Relaxed structures from a DFT study of these cases:
- W on Ga's site near the interface of amorphous Al2O3 on amorphous InGa3Zn2O8
- W on Ga's site with added H near the interface of amorphous Al2O3 on amorphous InGa3Zn2O8

They can include metastable forms and reference structures, such as a clean host or a free molecule. Learned potentials proposed many of the starting structures, and made any amorphous part.

A periodic cell (Al52Ga29HIn10O158WZn20, charge +2), relaxed in r2SCAN:
271
Lattice="11 0 0 0 11 0 0 0 25.3497" pbc="T T T"
O 7.852 9.368 0.216
Ga 8.324 3.887 0.273
O 0.281 9.914 0.288
In 2.509 3.903 0.443
Zn 7.5 0.301 0.617
Zn 3.611 0.672 0.681
O 5.594 7.201 0.708
Ga 5.531 5.237 0.948
Ga 9.582 9.096 0.915
Ga 3.437 7.349 0.997
O 8.955 5.461 1.105
O 5.815 3.197 1.205
O 3.678 5.474 1.163
In 10.985 6.196 1.221
O 1.517 7.734 1.193
O 8.992 2.811 1.63
O 3.004 2.284 1.671
Zn 10.935 2.876 1.713
O 3.297 10.097 1.726
O 0.38 0.996 1.789
Zn 1.444 9.709 1.902
O 6.278 0.343 2.145
O 8.998 10.548 2.115
O 0.804 4.479 2.308
O 9.867 7.781 2.307
Ga 6.042 2.077 2.604
Zn 8.304 6.376 2.73
O 6.01 5.501 2.785
O 3.939 7.816 2.783
O 7.273 7.978 3.084
Ga 10.283 0.371 3.159
Zn 8.702 3.615 3.311
Ga 5.634 7.277 3.313
Ga 2.817 1.981 3.443
Ga 3.865 9.859 3.442
In 7.307 10.002 3.409
O 0.382 9.823 3.606
O 4.644 2.517 3.847
Zn 4.775 4.547 3.872
O 0.966 6.721 3.887
Ga 10.713 8.064 3.929
O 7.254 2.414 3.974
O 2.863 0.323 4.146
Ga 1.283 4.818 4.058
O 9.993 1.859 4.285
O 8.734 5.218 4.274
Zn 2.808 7.141 4.314
O 5.447 9.781 4.367
O 1.762 2.953 4.552
O 3.135 5.214 4.702
O 8.667 10.663 4.897
O 3.001 8.894 5.066
Zn 1.616 10.279 5.129
Ga 8.31 1.49 5.239
O 5.22 7.219 5.162
Ga 5.514 2.412 5.527
O 5.886 4.237 5.608
O 10.044 7.986 5.613
Zn 10.708 2.926 5.826
O 0.544 4.701 5.81
Ga 4.709 8.858 5.934
O 6.665 1.128 6.163
In 7.798 4.972 6.153
Zn 4.791 5.844 6.374
O 8.76 2.867 6.508
In 2.475 3.852 6.487
Zn 10.735 6.317 6.526
In 9.105 9.522 6.638
O 4.058 2.414 6.707
O 0.575 10.259 6.713
O 4.598 10.383 7.015
O 7.084 9.088 7.143
O 0.988 2.478 7.396
O 9.159 5.771 7.419
Ga 6.384 10.773 7.449
O 1.254 7.057 7.5
O 6.311 5.941 7.622
Zn 1.523 0.614 7.661
O 3.654 5.088 7.781
O 4.256 7.959 7.847
Ga 0.806 8.755 7.838
O 8.738 0.214 7.986
Ga 4.432 1.832 8.397
In 8.027 2.213 8.477
Zn 2.822 6.728 8.591
O 10.05 8.926 8.559
O 6.122 1.153 8.733
In 6.268 7.774 8.701
Ga 3.887 9.7 8.667
O 3.125 0.645 8.814
Ga 5.444 4.74 8.86
O 2.068 9.343 9.001
Ga 0.393 2.679 9.159
O 7.174 4.007 9.173
Zn 8.95 5.078 9.16
O 0.278 0.79 9.534
O 9.694 3.19 9.515
O 4.5 3.221 9.609
O 5.57 9.671 9.564
Ga 9.618 10.818 9.629
O 1.621 3.878 9.863
O 7.802 7.236 10.014
Ga 9.514 7.866 10.046
O 5.263 6.069 10.176
O 10.28 6.229 10.18
Zn 1.919 10.985 10.293
O 8.265 0.94 10.481
Zn 6.345 0.19 10.566
O 2.441 6.798 10.733
Ga 3.125 3.268 10.802
O 9.806 9.466 11.005
Zn 7.141 5.747 11.139
In 0.773 5.307 11.188
O 3.09 9.836 11.294
O 2.534 1.665 11.476
In 9.166 2.478 11.635
Ga 4.181 6.284 11.688
Ga 2.317 8.341 11.905
O 8.16 4.39 12.04
H 6.022 8.977 11.979
O 5.445 0.944 12.14
O 10.949 3.433 12.105
O 3.515 4.547 12.092
O 10.543 0.704 12.444
Zn 3.739 0.174 12.529
O 5.988 6.667 12.559
Ga 1.166 1.502 12.744
Ga 10.393 9.846 12.735
O 0.719 8.438 12.94
O 3.576 7.526 13.014
O 8.336 8.083 13.009
O 0.574 5.654 13.236
W 6.661 8.231 13.37
O 2.042 0.012 13.527
Ga 6.321 1.814 13.468
O 8.19 1.797 13.54
O 6.141 3.633 13.699
Zn 4.248 4.126 13.796
Al 7.849 4.309 13.765
Al 0.128 4.043 13.86
O 1.326 2.723 14.03
O 6.557 9.972 14.031
Al 0.67 7.106 14.189
O 9.731 10.119 14.447
O 9.46 4.002 14.556
Ga 9.328 0.929 14.803
O 7.498 5.752 14.771
Al 3.711 7.52 14.872
O 4.224 5.726 15.004
O 5.766 7.67 15.06
O 5.548 1.409 15.175
O 2.059 6.803 15.19
O 3.435 9.31 15.162
Al 2.092 10.484 15.195
O 10.313 7.322 15.258
O 3.315 3.452 15.484
Al 6.417 10.9 15.53
Al 5.872 5.851 15.677
Al 1.505 2.521 15.807
O 0.798 4.301 15.751
Al 2.51 5.141 15.805
Al 8.779 6.554 15.781
O 10.522 1.923 15.879
Al 9.999 9.028 15.915
O 0.713 9.67 16.032
O 8.036 0.339 16.071
O 2.34 0.988 16.055
O 8.32 8.284 16.129
Al 4.798 2.744 16.221
Al 9.812 3.58 16.377
O 5.847 4.181 16.491
O 5.739 9.764 16.633
O 9.013 5.192 16.907
Al 6.705 8.274 16.853
Al 4.082 9.308 16.86
O 8.124 2.867 16.976
O 4.043 7.576 16.977
O 6.745 6.444 17.181
Al 7.364 4.418 17.391
Al 7.994 1.24 17.619
O 2.601 5.284 17.553
O 2.902 10.22 17.641
O 4.365 1.987 17.704
O 1.601 2.613 17.744
Al 1.165 9.645 17.792
Al 2.735 1.051 17.935
Al 2.881 6.937 18.143
O 10.276 9.155 18.136
O 10.386 3.503 18.179
O 1.464 7.971 18.231
O 6.563 0.611 18.387
Al 1.275 4.35 18.384
O 9.45 0.87 18.519
O 0.965 0.259 18.573
Al 10.997 1.843 18.553
O 0.21 5.754 18.576
O 6.968 8.54 18.57
Al 9.561 5.079 18.959
Al 7.336 6.824 19.009
Al 10.831 7.46 18.979
O 7.591 4.801 19.094
O 9.084 6.873 19.077
Al 5.193 1.552 19.26
Al 9.552 10.298 19.373
O 4.706 9.341 19.545
Al 6.427 9.993 19.573
O 3.414 0.959 19.686
O 3.525 6.768 19.751
O 1.972 4.262 20.085
O 6.019 6.42 20.122
O 0.558 1.939 20.249
O 6.071 2.867 20.183
O 8.072 10.239 20.266
Al 1.089 0.187 20.48
O 5.688 0.424 20.649
Al 6.201 4.662 20.565
Al 4.942 7.834 20.566
O 2.168 9.75 20.591
O 9.888 4.73 20.672
O 0.254 7.495 20.703
Al 3.852 10.479 20.673
O 10.552 10.343 20.785
Al 3.027 5.504 20.853
Al 1.406 3.038 21.267
O 6.351 8.747 21.346
O 4.447 4.59 21.399
Al 1.795 8.179 21.544
Al 6.678 1.712 21.568
Al 0.136 5.83 21.574
O 8.358 2.383 21.947
O 3.684 8.204 21.855
Al 7.705 9.664 21.912
O 7.274 4.893 22.035
O 1.888 6.271 21.953
Al 8.949 4.229 22.108
O 1.087 0.455 22.275
O 2.773 2.464 22.28
O 0.501 3.995 22.403
O 3.959 10.918 22.501
Al 10.709 10.23 22.607
Al 4.218 3.396 22.689
O 9.177 9.092 22.736
O 7.102 0.156 22.792
O 9.847 5.988 22.818
O 5.709 2.473 22.869
O 0.899 8.868 23.043
Al 2.558 0.836 23.063
Al 6.649 5.775 23.443
O 5.078 6.4 23.393
Al 9.322 7.486 23.544
Al 4.268 7.908 23.468
Al 5.439 10.815 23.509
Al 8.752 1.727 23.561
O 10.064 0.562 23.915
O 9.334 3.602 23.929
O 7.641 7.139 24.002
Al 0.104 3.977 24.081
O 5.482 9.128 24.064
O 4.109 3.5 24.45
O 2.958 8.034 24.633
O 2.16 0.561 24.718
Al 5.755 2.594 24.772
O 6.704 4.608 24.829
Al 1.132 8.417 24.784
O 5.193 0.851 24.917
O 7.581 1.964 24.884
O 0.973 5.192 24.984
O 10.342 7.721 24.98
Al 6.641 8.202 25.048
O 0.589 2.624 25.114
Al 0.464 0.77 25.266

A periodic cell (Al52Ga29HIn10O158WZn20, charge +2), relaxed in r2SCAN:
271
Lattice="11 0 0 0 11 0 0 0 25.3497" pbc="T T T"
Ga 8.359 3.888 0.227
O 7.869 9.385 0.215
O 0.286 9.919 0.283
In 2.513 3.914 0.439
Zn 7.566 0.334 0.682
Zn 3.609 0.684 0.676
O 5.602 7.212 0.703
Ga 5.542 5.243 0.948
Ga 9.592 9.099 0.912
Ga 3.448 7.356 0.994
O 8.961 5.457 1.118
O 5.802 3.202 1.207
O 3.687 5.481 1.162
In 10.989 6.197 1.217
O 1.526 7.738 1.189
O 8.985 2.81 1.613
O 2.999 2.294 1.668
Zn 10.93 2.88 1.698
O 3.302 10.108 1.724
O 0.379 0.998 1.779
Zn 1.45 9.722 1.895
O 9 10.56 2.118
O 6.283 0.351 2.156
O 0.802 4.479 2.307
O 9.873 7.792 2.305
Ga 6.041 2.088 2.605
Zn 8.309 6.391 2.724
O 6.014 5.511 2.785
O 3.945 7.826 2.78
O 7.276 7.99 3.085
Ga 10.292 0.381 3.158
Zn 8.689 3.647 3.275
Ga 5.638 7.285 3.314
Ga 2.816 1.99 3.441
Ga 3.867 9.868 3.44
In 7.306 10.009 3.425
O 0.386 9.832 3.601
O 4.644 2.527 3.847
Zn 4.775 4.557 3.867
O 0.966 6.725 3.881
Ga 10.718 8.073 3.927
O 7.26 2.436 3.965
O 2.865 0.332 4.144
Ga 1.281 4.822 4.055
O 10.004 1.864 4.283
O 8.738 5.231 4.269
Zn 2.807 7.146 4.303
O 5.443 9.787 4.373
O 1.765 2.959 4.555
O 3.135 5.221 4.697
O 8.671 10.676 4.898
O 2.995 8.899 5.061
Zn 1.616 10.29 5.126
Ga 8.318 1.51 5.226
O 5.22 7.226 5.162
Ga 5.515 2.426 5.525
O 5.89 4.249 5.605
O 10.053 8.002 5.613
Zn 10.715 2.933 5.82
O 0.548 4.71 5.81
Ga 4.695 8.86 5.935
O 6.669 1.139 6.148
In 7.807 4.981 6.146
Zn 4.799 5.85 6.373
O 8.764 2.881 6.502
In 2.48 3.863 6.485
Zn 10.741 6.329 6.522
In 9.12 9.543 6.64
O 4.063 2.424 6.708
O 0.583 10.27 6.715
O 4.596 10.391 7.012
O 7.1 9.108 7.15
O 0.994 2.487 7.395
O 9.164 5.783 7.416
Ga 6.381 10.786 7.427
O 1.26 7.066 7.5
O 6.319 5.953 7.62
Zn 1.532 0.625 7.66
O 3.662 5.096 7.78
O 4.262 7.969 7.841
Ga 0.814 8.764 7.838
O 8.77 0.237 7.983
Ga 4.441 1.842 8.397
In 8.037 2.222 8.471
Zn 2.829 6.735 8.587
O 10.06 8.938 8.561
O 6.131 1.157 8.723
In 6.277 7.787 8.697
Ga 3.893 9.71 8.669
O 3.133 0.656 8.815
Ga 5.455 4.75 8.858
O 2.074 9.353 9.002
Ga 0.402 2.69 9.158
O 7.183 4.015 9.169
Zn 8.958 5.089 9.154
O 0.289 0.805 9.543
O 9.702 3.202 9.514
O 4.512 3.231 9.609
O 5.569 9.674 9.57
Ga 9.63 10.832 9.63
O 1.63 3.892 9.86
O 7.809 7.253 10.014
Ga 9.523 7.879 10.047
O 5.273 6.079 10.172
O 10.285 6.24 10.18
Zn 1.927 10.996 10.293
O 8.271 0.949 10.479
Zn 6.353 0.196 10.559
O 2.448 6.81 10.729
Ga 3.134 3.282 10.798
O 9.819 9.479 11.007
Zn 7.153 5.761 11.137
In 0.781 5.32 11.186
O 3.097 9.848 11.293
O 2.542 1.681 11.473
In 9.171 2.492 11.631
Ga 4.191 6.296 11.682
Ga 2.325 8.351 11.9
O 8.169 4.403 12.039
H 6.037 8.989 11.974
O 5.452 0.956 12.132
O 10.959 3.441 12.105
O 3.522 4.561 12.088
Zn 3.744 0.192 12.524
O 10.542 0.722 12.456
O 5.997 6.678 12.556
Ga 1.167 1.524 12.736
Ga 10.405 9.859 12.737
O 0.73 8.451 12.94
O 3.584 7.535 13.008
O 8.348 8.089 13.006
O 0.581 5.667 13.234
W 6.674 8.242 13.365
O 2.043 0.03 13.518
Ga 6.327 1.828 13.458
O 8.196 1.817 13.539
O 6.147 3.647 13.696
Zn 4.256 4.141 13.792
Al 7.857 4.318 13.764
Al 0.136 4.056 13.86
O 1.338 2.739 14.029
O 6.572 9.984 14.024
Al 0.679 7.118 14.187
O 9.74 10.129 14.448
O 9.47 4.016 14.556
Ga 9.341 0.943 14.793
O 7.506 5.764 14.769
Al 3.72 7.531 14.863
O 4.234 5.739 15.002
O 5.775 7.685 15.055
O 3.442 9.324 15.149
O 5.558 1.421 15.167
O 2.069 6.815 15.187
Al 2.097 10.497 15.182
O 10.324 7.333 15.259
O 3.325 3.464 15.482
Al 6.43 10.914 15.519
Al 5.882 5.866 15.675
Al 1.515 2.533 15.804
O 0.809 4.314 15.753
Al 2.52 5.153 15.805
Al 8.789 6.565 15.778
O 10.531 1.936 15.875
Al 10.01 9.039 15.918
O 0.726 9.681 16.026
O 8.047 0.355 16.066
O 2.348 0.997 16.051
O 8.329 8.296 16.126
Al 4.81 2.758 16.212
Al 9.822 3.594 16.378
O 5.858 4.195 16.489
O 5.75 9.782 16.625
Al 4.092 9.324 16.84
O 9.021 5.204 16.906
Al 6.714 8.291 16.85
O 8.133 2.879 16.98
O 4.056 7.594 16.973
O 6.752 6.462 17.18
Al 7.375 4.432 17.391
Al 8.008 1.251 17.615
O 2.613 5.298 17.553
O 2.919 10.228 17.639
O 4.377 1.994 17.692
O 1.614 2.622 17.742
Al 1.181 9.655 17.785
Al 2.748 1.059 17.929
Al 2.898 6.951 18.14
O 10.288 9.165 18.122
O 10.396 3.512 18.178
O 1.476 7.979 18.22
O 6.577 0.622 18.39
Al 1.288 4.36 18.382
O 9.463 0.878 18.516
O 0.981 0.269 18.571
Al 0.01 1.854 18.551
O 0.219 5.76 18.581
O 6.981 8.561 18.568
Al 9.57 5.086 18.973
Al 7.351 6.843 19.002
Al 10.847 7.467 18.973
O 7.598 4.824 19.093
O 9.099 6.886 19.078
Al 5.2 1.562 19.247
Al 9.57 10.304 19.364
O 4.73 9.369 19.559
Al 6.448 10.017 19.573
O 3.444 0.963 19.681
O 3.543 6.786 19.749
O 6.064 2.909 20.147
O 1.987 4.271 20.081
O 6.038 6.454 20.126
O 0.574 1.948 20.248
O 8.094 10.241 20.264
Al 1.098 0.196 20.48
Al 6.21 4.699 20.561
Al 4.957 7.857 20.574
O 2.179 9.761 20.585
O 5.735 0.462 20.666
O 9.89 4.721 20.682
O 0.276 7.507 20.691
Al 3.856 10.485 20.679
Al 3.039 5.518 20.847
O 10.565 10.348 20.779
Al 1.414 3.053 21.268
O 4.459 4.607 21.397
O 6.359 8.778 21.366
Al 6.667 1.798 21.512
Al 1.809 8.184 21.541
Al 0.146 5.839 21.57
O 8.348 2.376 21.948
O 1.904 6.285 21.946
O 3.697 8.227 21.855
Al 7.739 9.658 21.904
O 7.279 4.896 22.035
Al 8.957 4.22 22.137
O 1.104 0.455 22.273
O 2.785 2.471 22.271
O 0.522 4.016 22.404
O 3.984 10.934 22.497
Al 10.731 10.222 22.601
Al 4.223 3.411 22.685
O 9.198 9.085 22.724
O 7.197 0.17 22.843
O 9.864 6.03 22.791
O 5.712 2.476 22.857
O 0.918 8.868 23.041
Al 2.573 0.846 23.062
Al 6.661 5.781 23.447
O 5.096 6.423 23.381
Al 8.583 1.471 23.48
Al 9.333 7.493 23.547
Al 4.286 7.929 23.468
Al 5.463 10.839 23.512
O 10.044 0.517 23.887
O 9.329 3.705 23.926
O 7.654 7.145 24.011
Al 0.094 3.978 24.077
O 5.503 9.152 24.062
O 4.114 3.515 24.443
O 2.974 8.048 24.633
O 2.158 0.567 24.712
Al 5.76 2.611 24.777
O 6.7 4.605 24.828
Al 1.144 8.419 24.784
O 5.182 0.876 24.905
O 7.585 1.955 24.877
O 0.979 5.187 24.986
O 10.353 7.725 24.981
O 0.573 2.618 25.101
Al 6.656 8.218 25.051
Al 0.456 0.774 25.25

A periodic cell (Al52Ga29HIn10O158WZn20, charge +2), relaxed in r2SCAN:
271
Lattice="11 0 0 0 11 0 0 0 25.3497" pbc="T T T"
Ga 8.355 3.878 0.23
O 7.855 9.377 0.218
O 0.275 9.907 0.283
In 2.509 3.904 0.433
Zn 7.529 0.322 0.695
Zn 3.603 0.683 0.68
O 5.607 7.194 0.713
Ga 9.577 9.096 0.914
Ga 5.541 5.234 0.954
Ga 3.435 7.337 0.999
O 8.943 5.446 1.144
O 5.794 3.196 1.214
O 3.683 5.465 1.169
In 10.972 6.19 1.232
O 1.513 7.725 1.199
O 8.97 2.808 1.631
O 2.993 2.295 1.676
Zn 10.916 2.877 1.687
O 3.281 10.105 1.718
O 0.362 0.996 1.763
Zn 1.432 9.704 1.897
O 8.968 10.554 2.13
O 6.258 0.358 2.183
O 0.778 4.469 2.318
O 9.848 7.793 2.309
Ga 6.022 2.098 2.624
Zn 8.288 6.403 2.733
O 6.007 5.507 2.796
O 3.929 7.818 2.775
Ga 10.274 0.385 3.133
O 7.253 7.992 3.115
Zn 8.665 3.679 3.271
Ga 5.616 7.282 3.325
Ga 2.803 2.009 3.45
Ga 3.838 9.877 3.434
In 7.272 10.009 3.449
O 0.351 9.833 3.591
O 4.627 2.552 3.867
Zn 4.74 4.582 3.867
O 0.917 6.719 3.886
Ga 10.68 8.078 3.94
O 7.24 2.462 3.982
O 2.843 0.347 4.135
Ga 1.241 4.819 4.068
O 9.992 1.843 4.284
O 8.731 5.248 4.291
Zn 2.767 7.139 4.275
O 5.399 9.786 4.39
O 1.734 2.95 4.574
O 3.092 5.217 4.681
O 8.602 10.685 4.938
O 2.916 8.908 5.011
Zn 1.569 10.337 5.107
Ga 8.308 1.529 5.221
O 5.165 7.228 5.163
Ga 5.504 2.481 5.545
O 5.888 4.298 5.617
O 10.012 8.006 5.627
Zn 10.722 2.896 5.817
O 0.506 4.699 5.822
Ga 4.578 8.854 5.927
O 6.667 1.209 6.199
In 7.812 4.994 6.166
Zn 4.783 5.86 6.393
O 8.765 2.897 6.503
In 2.454 3.863 6.492
Zn 10.71 6.326 6.527
O 4.064 2.448 6.732
In 9.095 9.566 6.669
O 0.526 10.283 6.686
O 4.505 10.43 6.971
O 7.067 9.169 7.2
O 0.97 2.467 7.413
Ga 6.27 10.809 7.368
O 9.137 5.821 7.489
O 1.258 7.031 7.485
Zn 1.502 0.589 7.703
O 6.313 6.006 7.67
O 4.135 8.018 7.743
O 3.635 5.093 7.758
Ga 0.817 8.736 7.755
O 8.871 0.264 8.031
Ga 4.429 1.895 8.438
In 7.984 2.177 8.441
O 10.074 8.848 8.505
Ga 3.809 9.763 8.636
O 6.092 1.112 8.748
Zn 2.799 6.682 8.675
In 6.099 7.83 8.656
O 3.115 0.717 8.851
Ga 5.405 4.813 8.916
O 1.991 9.491 8.904
O 7.092 3.962 9.082
Zn 8.792 4.981 9.131
Ga 0.363 2.72 9.159
O 9.644 3.197 9.531
O 4.471 3.282 9.645
O 5.426 9.647 9.598
O 0.27 0.883 9.663
Ga 9.63 10.928 9.705
O 1.551 3.95 9.873
O 4.89 6.298 9.974
Ga 9.587 7.992 10.037
O 7.689 7.803 10.145
Zn 1.908 0.026 10.326
O 8.222 0.935 10.542
O 9.767 6.221 10.499
Zn 6.282 0.129 10.583
O 1.909 6.884 10.569
Ga 3.07 3.347 10.815
H 7.312 8.395 10.842
O 9.988 9.556 11
In 0.587 5.336 11.179
O 2.979 9.787 11.293
O 2.507 1.724 11.495
In 9.143 2.473 11.67
Zn 8.045 6.148 11.744
Ga 4.52 6.258 11.763
Ga 2.242 8.228 11.809
O 10.961 3.398 12.128
O 3.591 4.62 12.06
O 5.38 0.864 12.16
O 8.219 4.323 12.183
Zn 3.66 0.107 12.523
O 6.206 6.655 12.47
O 10.422 0.775 12.689
Ga 1.11 1.581 12.734
O 8.496 7.97 12.818
Ga 10.46 9.845 12.811
O 3.588 7.445 12.867
O 0.734 8.428 12.991
O 0.469 5.665 13.241
W 6.838 8.252 13.429
O 1.93 0.028 13.492
Ga 6.242 1.766 13.464
O 8.12 1.945 13.645
O 6.058 3.576 13.721
Zn 4.173 4.072 13.786
Al 0.143 4.053 13.913
Al 7.841 4.067 13.888
O 1.382 2.768 14.038
O 6.756 9.992 14.014
Al 0.65 7.098 14.214
O 9.728 10.064 14.494
O 9.508 3.96 14.635
Al 3.736 7.492 14.728
Ga 9.408 0.926 14.754
O 7.512 5.618 14.809
O 5.731 7.63 14.938
O 4.228 5.698 14.972
O 2.093 6.79 15.13
O 3.429 9.292 15.057
Al 2.07 10.473 15.149
O 5.561 1.347 15.196
O 10.321 7.292 15.316
O 3.336 3.431 15.511
Al 6.51 10.885 15.532
Al 5.876 5.824 15.648
Al 1.546 2.518 15.815
O 0.846 4.312 15.779
Al 2.546 5.148 15.812
Al 8.77 6.518 15.793
O 10.575 1.905 15.901
O 2.363 0.962 16.032
Al 10.01 8.999 15.985
O 0.742 9.642 16.029
O 8.109 0.351 16.073
Al 4.829 2.718 16.213
O 8.33 8.251 16.181
Al 9.836 3.556 16.419
O 5.853 4.162 16.505
O 5.769 9.728 16.571
Al 4.096 9.292 16.736
Al 6.715 8.254 16.889
O 8.139 2.862 17.007
O 9.03 5.179 16.952
O 4.089 7.579 16.963
O 6.737 6.437 17.167
Al 7.369 4.418 17.399
Al 8.036 1.227 17.625
O 2.636 5.297 17.56
O 2.962 10.189 17.607
O 4.397 1.956 17.693
O 1.644 2.594 17.744
Al 1.22 9.628 17.775
Al 2.777 1.02 17.918
Al 2.938 6.951 18.141
O 10.297 9.142 18.106
O 10.424 3.483 18.194
O 1.496 7.957 18.223
O 6.596 0.581 18.383
Al 1.306 4.344 18.372
O 9.488 0.853 18.531
Al 0.043 1.822 18.544
O 1.017 0.235 18.564
O 0.23 5.738 18.582
O 6.977 8.532 18.595
Al 9.579 5.071 18.966
Al 7.362 6.817 19.026
Al 10.863 7.443 18.97
O 7.588 4.819 19.102
O 9.109 6.872 19.091
Al 5.217 1.533 19.247
Al 9.579 10.273 19.366
O 4.749 9.352 19.597
Al 6.457 10.002 19.583
O 3.465 0.929 19.679
O 3.556 6.775 19.76
O 6.072 2.893 20.144
O 1.993 4.252 20.079
O 6.045 6.439 20.148
O 0.595 1.916 20.245
O 8.106 10.205 20.272
Al 1.111 0.168 20.479
Al 6.213 4.683 20.565
Al 4.969 7.841 20.599
O 2.19 9.735 20.59
O 5.764 0.451 20.673
O 9.887 4.703 20.681
O 0.287 7.489 20.689
Al 3.861 10.462 20.69
Al 3.044 5.499 20.844
O 10.58 10.316 20.775
Al 1.415 3.035 21.264
O 4.463 4.589 21.4
O 6.367 8.748 21.409
Al 6.672 1.797 21.513
Al 1.817 8.159 21.545
Al 0.148 5.822 21.562
O 1.907 6.26 21.947
O 3.698 8.206 21.873
Al 7.747 9.635 21.916
O 8.352 2.356 21.965
O 7.281 4.874 22.041
Al 8.962 4.203 22.143
O 1.111 0.427 22.275
O 2.786 2.454 22.27
O 0.517 3.994 22.402
O 3.992 10.922 22.502
Al 10.74 10.198 22.599
Al 4.223 3.393 22.686
O 9.209 9.069 22.732
O 9.873 6.021 22.787
O 7.206 0.141 22.865
O 5.714 2.46 22.862
O 0.921 8.843 23.046
Al 2.576 0.831 23.063
Al 6.663 5.764 23.45
O 5.097 6.404 23.398
Al 8.568 1.424 23.485
Al 9.336 7.475 23.55
Al 4.282 7.909 23.483
Al 5.466 10.82 23.523
O 10.047 0.5 23.884
O 9.327 3.724 23.94
O 7.657 7.128 24.016
Al 0.091 3.978 24.077
O 5.49 9.136 24.082
O 4.11 3.496 24.444
O 2.965 8.024 24.642
O 2.157 0.561 24.714
Al 5.761 2.603 24.781
O 6.695 4.588 24.832
Al 1.134 8.399 24.79
O 5.189 0.862 24.917
O 7.588 1.941 24.884
O 0.972 5.183 24.996
O 10.345 7.71 24.991
O 0.57 2.613 25.097
Al 6.653 8.198 25.054
Al 0.45 0.765 25.24
